Relaxed structures from a DFT study of Al on Ga's site at the threading edge (a-type) dislocation in GaN (P63mc)

They can include metastable forms and reference structures, such as a clean host or a free molecule. Learned potentials proposed many of the starting structures, and made any amorphous part.

Carriers that the clean core traps (340 Ga and 340 N atoms, charge -2), relaxed in r2SCAN:
680
Lattice="27.1054 0 -0.0001 1.511 27.6512 -0.0001 0 0 10.3674" pbc="T T T"
Ga 19.523 7.013 -0.001
Ga 17.974 9.808 0.004
Ga 21.074 9.773 0.004
Ga 14.911 9.945 0.003
Ga 24.166 9.851 0.005
Ga 27.195 10.045 0.003
Ga 11.896 10.132 0.003
Ga 19.519 12.545 0.006
Ga 22.58 12.566 0.006
Ga 16.497 12.695 0.004
Ga 25.588 12.766 0.004
Ga 13.502 12.899 0.003
Ga 1.444 13.058 0.003
Ga 10.527 13.125 0.003
Ga 4.452 13.266 0.003
Ga 7.515 13.287 0.003
Ga 21.038 15.259 0.004
Ga 18.053 15.425 0.004
Ga 24.019 15.468 0.004
Ga 15.08 15.667 0.003
Ga 26.98 15.769 0.004
Ga 12.081 15.865 0.005
Ga 2.894 15.974 0.006
Ga 9.047 16.016 0.006
Ga 5.969 16.056 0.005
Ga 19.648 18.096 0
Ga 22.416 18.113 0.001
Ga 16.734 18.419 0.006
Ga 25.326 18.479 0.007
Ga 13.702 18.607 0.005
Ga 1.269 18.685 0.006
Ga 10.624 18.749 0.005
Ga 4.376 18.797 0.005
Ga 7.506 18.817 0.004
Ga 18.849 21.115 0.001
Ga 23.208 21.137 0
Ga 12.34 21.449 -0.001
Ga 2.652 21.489 -0.001
Ga 9.118 21.543 0
Ga 5.891 21.559 0
Ga 21.031 23.699 0.002
Ga 17.526 23.897 0.001
Ga 24.544 23.915 0.001
N 17.978 9.819 1.949
N 21.078 9.782 1.948
N 24.17 9.862 1.948
N 14.907 9.959 1.95
N 11.879 10.15 1.948
N 27.21 10.057 1.946
N 3.035 10.378 1.927
N 8.943 10.421 1.927
N 5.988 10.652 1.904
N 19.526 12.562 1.941
N 22.573 12.583 1.941
N 16.504 12.707 1.945
N 25.582 12.777 1.943
N 13.509 12.918 1.948
N 1.436 13.068 1.941
N 10.533 13.138 1.942
N 4.438 13.294 1.934
N 7.526 13.316 1.934
N 21.037 15.293 1.924
N 18.047 15.429 1.936
N 24.022 15.472 1.935
N 15.083 15.685 1.947
N 26.974 15.782 1.945
N 12.087 15.88 1.947
N 2.886 15.989 1.944
N 9.057 16.032 1.945
N 5.969 16.068 1.944
N 19.573 18.107 1.913
N 22.487 18.124 1.913
N 16.692 18.438 1.943
N 25.364 18.495 1.942
N 13.684 18.62 1.947
N 1.285 18.693 1.946
N 4.382 18.799 1.948
N 7.509 18.819 1.949
N 10.622 18.756 1.948
N 18.587 21.151 1.93
N 23.465 21.171 1.93
N 15.491 21.297 1.949
N 26.579 21.338 1.949
N 19.521 1.534 1.961
N 16.192 1.591 1.962
N 22.857 1.577 1.961
N 12.819 1.748 1.961
N 26.249 1.728 1.96
N 2.558 1.911 1.963
N 9.423 1.926 1.964
N 5.995 2.088 1.97
N 17.882 4.283 1.958
N 21.164 4.268 1.958
N 24.471 4.339 1.959
N 14.588 4.376 1.959
N 0.727 4.499 1.961
N 11.246 4.54 1.962
N 4.164 4.71 1.969
N 7.822 4.73 1.97
N 19.524 7.013 1.955
N 22.733 7.035 1.955
N 16.324 7.079 1.955
N 25.954 7.149 1.955
N 13.122 7.218 1.956
N 2.091 7.365 1.953
N 9.894 7.418 1.954
N 5.212 7.799 1.953
N 6.781 7.81 1.954
N 12.315 21.445 1.952
N 2.677 21.48 1.952
N 5.898 21.548 1.953
N 9.113 21.535 1.954
N 21.03 23.636 1.978
N 17.509 23.884 1.966
N 24.56 23.898 1.965
N 14.135 24.06 1.959
N 27.956 24.078 1.958
N 4.198 24.22 1.958
N 10.807 24.208 1.958
N 7.506 24.266 1.958
N 19.349 26.461 1.966
N 22.715 26.461 1.966
N 15.939 26.637 1.962
N 26.141 26.636 1.962
N 2.442 26.812 1.96
N 12.554 26.814 1.961
N 5.83 26.966 1.963
N 9.18 26.966 1.963
Ga 19.915 19.936 2.497
Ga 22.141 19.952 2.496
Ga 17.85 0.673 2.588
Ga 21.192 0.671 2.588
Ga 14.472 0.827 2.589
Ga 24.585 0.823 2.589
Ga 0.887 1 2.59
Ga 11.085 1.004 2.59
Ga 4.308 1.171 2.587
Ga 7.68 1.173 2.587
Ga 16.217 3.437 2.589
Ga 19.52 3.379 2.59
Ga 22.83 3.421 2.589
Ga 12.882 3.588 2.589
Ga 26.185 3.564 2.59
Ga 2.482 3.75 2.593
Ga 9.5 3.768 2.593
Ga 5.995 3.966 2.594
Ga 17.908 6.122 2.592
Ga 21.135 6.106 2.592
Ga 14.686 6.216 2.591
Ga 24.374 6.176 2.592
Ga 0.529 6.331 2.591
Ga 11.45 6.377 2.59
Ga 3.817 6.528 2.592
Ga 8.177 6.55 2.593
Ga 19.52 8.848 2.596
Ga 16.402 8.916 2.597
Ga 22.65 8.868 2.597
Ga 25.757 8.98 2.598
Ga 13.324 9.058 2.597
Ga 1.7 9.185 2.598
Ga 10.292 9.246 2.598
Ga 4.611 9.552 2.592
Ga 7.379 9.569 2.592
Ga 17.979 11.649 2.598
Ga 21.058 11.608 2.597
Ga 24.132 11.69 2.598
Ga 14.945 11.8 2.597
Ga 27.152 11.896 2.596
Ga 11.947 11.998 2.595
Ga 3.007 12.197 2.596
Ga 8.973 12.24 2.595
Ga 5.988 12.406 2.596
Ga 19.512 14.378 2.595
Ga 22.575 14.399 2.595
Ga 16.499 14.54 2.595
Ga 25.582 14.607 2.595
Ga 13.524 14.766 2.595
Ga 1.438 14.899 2.596
Ga 10.529 14.97 2.596
Ga 4.446 15.098 2.598
Ga 7.507 15.12 2.598
Ga 21.036 17.09 2.579
Ga 18.057 17.249 2.59
Ga 24.014 17.29 2.59
Ga 15.13 17.533 2.594
Ga 26.937 17.62 2.595
Ga 12.115 17.72 2.595
Ga 2.86 17.814 2.596
Ga 5.952 17.891 2.596
Ga 9.052 17.857 2.596
Ga 16.983 20.264 2.588
Ga 25.08 20.314 2.588
Ga 13.859 20.455 2.588
Ga 28.221 20.52 2.588
Ga 4.306 20.63 2.59
Ga 10.692 20.59 2.59
Ga 7.503 20.652 2.591
Ga 19.158 22.916 2.59
Ga 22.905 22.934 2.589
Ga 15.762 23.122 2.583
Ga 26.316 23.158 2.584
Ga 2.561 23.313 2.586
Ga 12.433 23.281 2.586
Ga 5.864 23.386 2.588
Ga 9.144 23.374 2.588
Ga 21.031 25.544 2.585
Ga 17.599 25.72 2.588
Ga 24.471 25.731 2.588
Ga 14.206 25.897 2.588
Ga 27.884 25.912 2.588
Ga 4.166 26.063 2.587
Ga 7.505 26.113 2.587
Ga 10.837 26.053 2.587
N 17.913 6.13 4.546
N 21.128 6.117 4.546
N 14.711 6.22 4.544
N 24.348 6.184 4.544
N 0.447 6.327 4.541
N 11.536 6.368 4.541
N 3.561 6.494 4.521
N 8.439 6.515 4.522
N 19.517 8.845 4.541
N 16.404 8.909 4.54
N 22.644 8.865 4.54
N 13.342 9.045 4.539
N 25.741 8.972 4.538
N 1.662 9.17 4.534
N 10.334 9.227 4.535
N 4.539 9.541 4.504
N 7.454 9.558 4.505
N 17.969 11.633 4.537
N 21.057 11.596 4.536
N 24.14 11.675 4.536
N 14.939 11.785 4.539
N 27.158 11.883 4.536
N 11.943 11.98 4.539
N 3.004 12.193 4.527
N 8.979 12.236 4.528
N 5.989 12.372 4.516
N 19.5 14.349 4.526
N 22.588 14.371 4.526
N 16.494 14.527 4.534
N 25.59 14.597 4.533
N 13.517 14.747 4.54
N 1.444 14.888 4.535
N 10.523 14.958 4.537
N 4.453 15.081 4.532
N 7.5 15.103 4.533
N 21.038 17.013 4.496
N 18.083 17.244 4.519
N 23.991 17.286 4.519
N 15.148 17.516 4.539
N 26.921 17.607 4.538
N 12.119 17.706 4.542
N 2.856 17.803 4.539
N 9.049 17.846 4.541
N 5.948 17.883 4.54
N 20.246 19.855 4.546
N 21.814 19.865 4.545
N 17.132 20.247 4.545
N 24.935 20.299 4.545
N 13.904 20.447 4.548
N 28.177 20.516 4.547
N 4.293 20.63 4.546
N 10.703 20.586 4.547
N 7.502 20.651 4.546
N 5.862 23.397 4.549
N 9.144 23.382 4.55
N 17.846 0.699 4.555
N 21.196 0.699 4.555
N 14.472 0.851 4.553
N 24.584 0.852 4.552
N 0.885 1.029 4.553
N 11.087 1.028 4.554
N 4.311 1.204 4.558
N 7.677 1.204 4.558
N 19.52 3.399 4.551
N 22.828 3.445 4.55
N 16.219 3.457 4.55
N 12.891 3.605 4.551
N 26.175 3.586 4.55
N 2.466 3.767 4.557
N 9.517 3.781 4.558
N 5.996 4.029 4.57
N 19.204 22.936 4.561
N 22.862 22.954 4.561
N 15.781 23.126 4.553
N 26.298 23.166 4.553
N 2.555 23.326 4.55
N 12.438 23.289 4.551
N 21.032 25.577 4.562
N 17.603 25.739 4.555
N 24.468 25.754 4.555
N 14.208 25.917 4.553
N 27.882 25.937 4.552
N 4.168 26.088 4.553
N 7.505 26.131 4.552
N 10.834 26.074 4.553
Ga 4.885 7.713 5.088
Ga 7.111 7.729 5.088
Ga 16.189 1.612 5.179
Ga 19.52 1.552 5.179
Ga 22.859 1.601 5.179
Ga 12.82 1.768 5.18
Ga 26.247 1.753 5.18
Ga 2.554 1.934 5.179
Ga 9.427 1.945 5.179
Ga 5.995 2.121 5.177
Ga 17.882 4.291 5.18
Ga 21.162 4.279 5.18
Ga 14.593 4.384 5.178
Ga 24.465 4.352 5.179
Ga 0.709 4.506 5.176
Ga 11.264 4.543 5.175
Ga 4.121 4.73 5.181
Ga 7.868 4.748 5.182
Ga 19.523 7.013 5.183
Ga 22.72 7.035 5.182
Ga 16.334 7.075 5.182
Ga 25.91 7.145 5.18
Ga 13.167 7.21 5.179
Ga 1.946 7.351 5.18
Ga 10.043 7.401 5.18
Ga 17.974 9.808 5.188
Ga 21.074 9.773 5.188
Ga 14.911 9.945 5.187
Ga 24.166 9.851 5.188
Ga 27.195 10.045 5.187
Ga 11.896 10.132 5.186
Ga 3.012 10.374 5.182
Ga 8.97 10.416 5.182
Ga 5.99 10.574 5.171
Ga 19.519 12.545 5.19
Ga 22.58 12.566 5.19
Ga 16.497 12.695 5.188
Ga 25.588 12.766 5.188
Ga 13.502 12.899 5.187
Ga 1.444 13.058 5.186
Ga 10.527 13.125 5.187
Ga 4.452 13.266 5.187
Ga 7.515 13.287 5.187
Ga 21.038 15.259 5.188
Ga 18.053 15.425 5.187
Ga 24.019 15.468 5.188
Ga 15.08 15.667 5.187
Ga 26.98 15.769 5.188
Ga 12.081 15.865 5.189
Ga 2.894 15.974 5.189
Ga 9.047 16.016 5.189
Ga 5.969 16.056 5.189
Ga 19.648 18.096 5.183
Ga 22.416 18.113 5.184
Ga 16.734 18.419 5.19
Ga 25.326 18.479 5.19
Ga 13.702 18.607 5.189
Ga 1.269 18.685 5.189
Ga 10.624 18.749 5.189
Ga 4.376 18.797 5.188
Ga 7.506 18.817 5.188
Ga 18.85 21.115 5.185
Ga 23.208 21.137 5.184
Ga 15.576 21.288 5.182
Ga 26.497 21.334 5.182
Ga 12.34 21.449 5.183
Ga 2.652 21.489 5.183
Ga 9.118 21.543 5.184
Ga 5.891 21.559 5.184
Ga 21.031 23.699 5.186
Ga 17.526 23.896 5.185
Ga 24.544 23.915 5.185
Ga 14.144 24.077 5.181
Ga 27.946 24.101 5.181
Ga 4.195 24.243 5.181
Ga 10.809 24.228 5.181
Ga 7.506 24.285 5.181
Ga 19.346 26.492 5.179
Ga 22.718 26.493 5.179
Ga 15.941 26.661 5.181
Ga 26.138 26.665 5.181
Ga 2.441 26.841 5.181
Ga 12.554 26.838 5.181
Ga 5.833 26.994 5.179
Ga 9.176 26.992 5.179
N 19.521 1.534 7.144
N 16.192 1.591 7.145
N 22.857 1.577 7.145
N 12.819 1.748 7.145
N 26.249 1.728 7.144
N 2.558 1.911 7.147
N 9.423 1.926 7.147
N 17.882 4.283 7.142
N 21.164 4.268 7.142
N 24.471 4.339 7.142
N 14.588 4.376 7.143
N 0.727 4.499 7.145
N 11.246 4.54 7.145
N 19.524 7.013 7.138
N 22.733 7.035 7.138
N 16.324 7.079 7.139
N 25.954 7.149 7.139
N 13.122 7.218 7.14
N 2.091 7.365 7.137
N 9.894 7.418 7.138
N 5.212 7.799 7.137
N 6.781 7.81 7.138
N 17.978 9.819 7.133
N 21.078 9.782 7.132
N 24.17 9.862 7.131
N 14.907 9.959 7.134
N 11.879 10.15 7.131
N 27.21 10.057 7.13
N 3.035 10.378 7.111
N 8.943 10.421 7.111
N 5.988 10.652 7.088
N 19.526 12.562 7.125
N 22.573 12.583 7.124
N 16.504 12.707 7.129
N 25.582 12.777 7.127
N 13.509 12.918 7.132
N 1.436 13.068 7.125
N 10.533 13.138 7.126
N 4.438 13.294 7.118
N 7.526 13.316 7.118
N 21.037 15.293 7.108
N 18.047 15.429 7.12
N 24.022 15.472 7.119
N 15.083 15.685 7.131
N 26.974 15.782 7.128
N 12.087 15.88 7.13
N 2.886 15.989 7.127
N 9.057 16.032 7.128
N 5.969 16.069 7.128
N 19.573 18.107 7.097
N 22.487 18.124 7.096
N 16.692 18.438 7.126
N 25.365 18.495 7.126
N 13.684 18.62 7.131
N 1.285 18.693 7.13
N 4.382 18.799 7.132
N 7.509 18.819 7.133
N 10.622 18.756 7.132
N 18.587 21.151 7.114
N 23.465 21.171 7.114
N 15.491 21.297 7.133
N 26.579 21.338 7.132
N 12.315 21.445 7.136
N 2.677 21.48 7.136
N 5.898 21.548 7.137
N 9.113 21.535 7.137
N 17.51 23.884 7.149
N 24.559 23.898 7.149
N 14.135 24.06 7.142
N 27.956 24.078 7.142
N 4.198 24.22 7.142
N 10.807 24.208 7.142
N 7.506 24.266 7.142
N 19.349 26.461 7.15
N 22.715 26.461 7.15
N 15.939 26.637 7.146
N 26.141 26.636 7.145
N 2.442 26.812 7.144
N 12.554 26.814 7.144
N 5.83 26.966 7.146
N 9.18 26.966 7.147
N 5.995 2.088 7.154
N 4.164 4.71 7.153
N 7.822 4.73 7.154
N 21.03 23.636 7.162
Ga 19.914 19.936 7.681
Ga 22.141 19.952 7.68
Ga 17.85 0.673 7.771
Ga 21.192 0.671 7.771
Ga 14.472 0.827 7.773
Ga 24.585 0.823 7.773
Ga 0.887 1 7.773
Ga 11.085 1.004 7.773
Ga 4.308 1.171 7.771
Ga 7.68 1.173 7.771
Ga 16.217 3.437 7.773
Ga 19.52 3.379 7.773
Ga 22.83 3.421 7.773
Ga 12.882 3.588 7.773
Ga 26.185 3.564 7.773
Ga 2.482 3.75 7.777
Ga 9.5 3.768 7.777
Ga 5.995 3.966 7.778
Ga 17.908 6.122 7.776
Ga 21.135 6.106 7.776
Ga 14.686 6.216 7.775
Ga 24.374 6.176 7.775
Ga 0.528 6.331 7.774
Ga 11.45 6.377 7.774
Ga 3.817 6.528 7.776
Ga 8.177 6.55 7.777
Ga 19.52 8.848 7.78
Ga 16.402 8.916 7.781
Ga 22.65 8.868 7.78
Ga 25.757 8.98 7.781
Ga 13.324 9.058 7.781
Ga 1.7 9.185 7.782
Ga 10.292 9.246 7.782
Ga 4.611 9.552 7.776
Ga 7.379 9.569 7.776
Ga 17.979 11.649 7.781
Ga 21.058 11.608 7.781
Ga 24.132 11.69 7.781
Ga 14.945 11.8 7.781
Ga 27.152 11.896 7.779
Ga 11.947 11.998 7.779
Ga 3.008 12.197 7.779
Ga 8.973 12.24 7.779
Ga 5.988 12.406 7.78
Ga 19.512 14.378 7.779
Ga 22.575 14.399 7.779
Ga 16.499 14.54 7.779
Ga 25.582 14.607 7.778
Ga 13.524 14.766 7.779
Ga 1.438 14.898 7.779
Ga 10.529 14.97 7.779
Ga 4.446 15.098 7.782
Ga 7.507 15.12 7.781
Ga 21.036 17.091 7.763
Ga 18.057 17.249 7.774
Ga 24.014 17.29 7.774
Ga 15.13 17.533 7.778
Ga 26.937 17.619 7.779
Ga 12.115 17.72 7.778
Ga 2.86 17.814 7.78
Ga 5.952 17.891 7.78
Ga 9.052 17.857 7.779
Ga 16.983 20.265 7.772
Ga 25.08 20.314 7.772
Ga 13.859 20.455 7.771
Ga 28.22 20.52 7.772
Ga 4.306 20.63 7.774
Ga 10.692 20.59 7.774
Ga 7.503 20.652 7.775
Ga 19.158 22.917 7.773
Ga 22.905 22.935 7.773
Ga 15.762 23.122 7.767
Ga 26.316 23.158 7.767
Ga 2.561 23.313 7.77
Ga 12.433 23.281 7.77
Ga 5.864 23.386 7.772
Ga 9.144 23.374 7.772
Ga 21.031 25.544 7.769
Ga 17.599 25.72 7.771
Ga 24.471 25.731 7.771
Ga 14.206 25.897 7.771
Ga 27.884 25.912 7.772
Ga 4.166 26.063 7.771
Ga 7.505 26.113 7.771
Ga 10.837 26.053 7.771
N 17.846 0.699 9.739
N 21.196 0.699 9.738
N 14.472 0.851 9.736
N 24.584 0.852 9.736
N 0.885 1.029 9.737
N 11.087 1.028 9.738
N 4.311 1.204 9.742
N 7.677 1.204 9.742
N 19.52 3.399 9.734
N 22.828 3.445 9.734
N 16.219 3.457 9.734
N 12.891 3.605 9.734
N 26.175 3.586 9.734
N 2.466 3.767 9.741
N 9.517 3.781 9.741
N 17.913 6.13 9.729
N 21.128 6.117 9.729
N 14.711 6.22 9.728
N 24.348 6.184 9.728
N 0.447 6.327 9.724
N 11.536 6.368 9.725
N 3.561 6.494 9.705
N 8.439 6.515 9.706
N 19.517 8.845 9.725
N 16.404 8.909 9.724
N 22.644 8.865 9.724
N 13.342 9.045 9.723
N 25.741 8.972 9.722
N 1.662 9.17 9.717
N 10.334 9.227 9.719
N 4.539 9.541 9.688
N 7.454 9.558 9.689
N 17.969 11.633 9.72
N 21.057 11.596 9.72
N 24.14 11.675 9.719
N 14.939 11.785 9.722
N 27.158 11.883 9.72
N 11.943 11.98 9.723
N 3.004 12.193 9.711
N 8.979 12.236 9.712
N 5.989 12.372 9.7
N 19.5 14.349 9.71
N 22.588 14.37 9.71
N 16.494 14.527 9.718
N 25.59 14.596 9.717
N 13.517 14.747 9.723
N 1.444 14.888 9.719
N 10.523 14.958 9.721
N 4.453 15.081 9.716
N 7.5 15.103 9.716
N 21.038 17.013 9.68
N 18.083 17.244 9.703
N 23.991 17.286 9.703
N 15.148 17.516 9.723
N 26.921 17.607 9.722
N 12.119 17.706 9.725
N 2.856 17.803 9.723
N 9.049 17.846 9.724
N 5.948 17.883 9.724
N 20.246 19.855 9.73
N 21.814 19.865 9.729
N 17.132 20.247 9.729
N 24.935 20.299 9.728
N 13.904 20.447 9.731
N 28.177 20.516 9.73
N 4.293 20.63 9.73
N 10.703 20.586 9.73
N 7.502 20.651 9.73
N 19.205 22.935 9.745
N 22.861 22.954 9.745
N 15.781 23.125 9.737
N 26.298 23.166 9.736
N 2.555 23.326 9.734
N 12.438 23.289 9.734
N 5.862 23.397 9.733
N 9.144 23.382 9.733
N 21.032 25.577 9.745
N 17.603 25.739 9.739
N 24.468 25.754 9.738
N 14.208 25.917 9.736
N 27.882 25.937 9.736
N 4.168 26.088 9.737
N 7.505 26.131 9.736
N 10.834 26.074 9.737
N 5.996 4.029 9.754
Ga 4.885 7.713 10.271
Ga 7.111 7.729 10.272
Ga 16.189 1.612 10.363
Ga 19.52 1.552 10.363
Ga 22.859 1.601 10.363
Ga 12.82 1.768 10.363
Ga 26.247 1.753 10.364
Ga 2.554 1.934 10.363
Ga 9.427 1.945 10.363
Ga 5.995 2.121 10.361
Ga 17.882 4.291 10.364
Ga 21.162 4.279 10.364
Ga 14.593 4.384 10.362
Ga 24.465 4.352 10.362
Ga 0.709 4.506 10.359
Ga 11.264 4.543 10.359
Ga 4.121 4.73 10.365
Ga 7.868 4.748 10.366
Ga 22.72 7.035 10.366
Ga 16.334 7.075 10.366
Ga 25.91 7.145 10.364
Ga 13.167 7.21 10.363
Ga 1.946 7.351 10.364
Ga 10.043 7.401 10.364
Ga 3.012 10.374 10.366
Ga 8.97 10.416 10.366
Ga 5.99 10.574 10.355
Ga 15.576 21.288 10.366
Ga 26.497 21.334 10.366
Ga 14.144 24.077 10.365
Ga 27.946 24.1 10.365
Ga 4.195 24.243 10.365
Ga 10.809 24.228 10.365
Ga 7.506 24.285 10.365
Ga 19.346 26.492 10.363
Ga 22.718 26.493 10.363
Ga 15.941 26.661 10.365
Ga 26.138 26.665 10.365
Ga 2.441 26.841 10.364
Ga 12.554 26.838 10.364
Ga 5.833 26.994 10.363
Ga 9.176 26.992 10.363
